Relaxed surfaces of SiZn2Se4 (I-4)

Miller indices refer to the conventional cell with roughly a = 5.5 Å, c = 10.8 Å. A slab's termination, or an adsorbate's site, needn't be the most stable one. Unless it was free, the lattice is the bulk crystal's, which may come from another functional.

A (001) slab (24 Se, 6 Si and 12 Zn atoms), relaxed in r2SCAN+rVV10 with the first 16 atoms held:
42
Lattice="7.6367 0 0 0 7.6367 0 0 0 30.3762" pbc="T T F"
Zn 5.728 1.909 12.449
Zn 1.909 5.728 12.449
Se 0.141 1.798 13.776
Se 3.678 2.021 13.776
Se 3.959 5.616 13.776
Se 7.496 5.839 13.776
Si 0 0 15.188
Zn 3.818 0 15.188
Zn 0 3.818 15.188
Si 3.818 3.818 15.188
Se 5.839 0.141 16.6
Se 5.616 3.678 16.6
Se 2.021 3.959 16.6
Se 1.798 7.496 16.6
Zn 1.909 1.909 17.927
Zn 5.728 5.728 17.927
Zn 5.728 5.728 8.128
Se 3.809 1.743 8.209
Se 0.01 2.075 8.209
Se 0.311 5.638 8.334
Se 3.507 5.817 8.334
Si 3.765 0.119 9.703
Zn 0.02 0.202 9.722
Zn 3.798 3.616 9.722
Si 0.053 3.7 9.703
Se 5.858 3.966 11.09
Se 5.597 7.489 11.09
Se 2.009 0.161 11.173
Se 1.81 3.657 11.173
Se 0.161 5.628 19.204
Se 3.657 5.827 19.204
Se 3.966 1.779 19.286
Se 7.489 2.039 19.286
Zn 3.616 3.838 20.654
Si 0.118 3.871 20.674
Zn 0.203 7.617 20.654
Si 3.7 7.584 20.674
Se 5.817 4.13 22.042
Se 5.639 7.326 22.042
Zn 5.728 1.909 22.25
Se 1.742 3.828 22.167
Se 2.076 7.627 22.167

A (112) slab (16 Se, 4 Si and 8 Zn atoms), relaxed in r2SCAN+rVV10 with the first 10 atoms held:
28
Lattice="6.6781 0 0 0 7.6367 0 0 0 26.5428" pbc="T T F"
Zn 4.495 0 11.026
Si 4.495 3.818 11.026
Zn 1.156 5.728 11.026
Se 1.234 1.798 13.235
Se 4.625 3.959 13.308
Se 1.073 5.839 13.466
Se 4.498 7.496 13.491
Si 2.312 0 14.158
Zn 5.651 1.909 14.158
Zn 2.312 3.818 14.158
Se 5.696 5.906 6.846
Se 5.728 1.844 6.945
Se 2.22 7.5 7.014
Si 0.145 7.585 7.85
Zn 3.648 1.382 8.042
Zn 6.188 3.973 8.045
Se 3.422 5.596 10.052
Se 0.129 0.12 10.161
Se 3.239 2.022 10.325
Se 0.006 3.656 10.381
Se 5.734 5.53 16.41
Se 2.451 0.106 16.467
Se 5.526 2.016 16.625
Se 2.274 3.545 16.591
Zn 0.06 0 16.791
Zn 3.403 5.567 16.82
Si 0.146 3.769 17.575
Se 0.24 3.805 19.668

A (100) slab (24 Se, 6 Si and 12 Zn atoms), relaxed in r2SCAN+rVV10 with the first 18 atoms held:
42
Lattice="5.4 0 0 0 10.9575 0 0 0 30.1812" pbc="T T F"
Se 4.029 9.545 12.212
Se 1.171 1.412 12.411
Se 1.529 6.891 12.37
Se 4.071 4.067 12.569
Zn 2.7 0 13.741
Si 2.7 5.479 13.741
Zn 0 8.218 13.741
Se 1.329 4.067 14.912
Se 4.229 1.412 15.07
Se 3.871 6.891 15.111
Se 1.371 9.545 15.269
Si 0 0 16.441
Zn 2.7 2.739 16.441
Zn 0 5.479 16.441
Se 4.029 9.545 17.612
Se 1.171 1.412 17.811
Se 1.529 6.891 17.77
Se 4.071 4.067 17.969
Zn 5.394 5.404 6.874
Se 3.739 3.869 6.999
Se 1.663 6.929 6.987
Si 2.694 5.398 8.308
Se 4.144 6.819 9.425
Se 1.05 9.625 9.448
Se 1.308 4.023 9.527
Se 4.217 1.335 9.575
Zn 2.672 8.365 10.55
Si 0.054 0.057 10.892
Zn 2.772 2.612 10.963
Zn 5.368 5.418 11.002
Zn 5.328 8.091 19.218
Zn 2.732 10.896 19.18
Si 2.646 5.536 19.29
Zn 0.028 2.886 19.632
Se 3.883 6.814 20.606
Se 1.65 4.146 20.733
Se 1.392 9.502 20.654
Se 3.956 1.34 20.756
Si 0.006 10.876 21.873
Se 1.037 1.45 23.194
Se 4.361 9.348 23.182
Zn 2.706 10.882 23.307
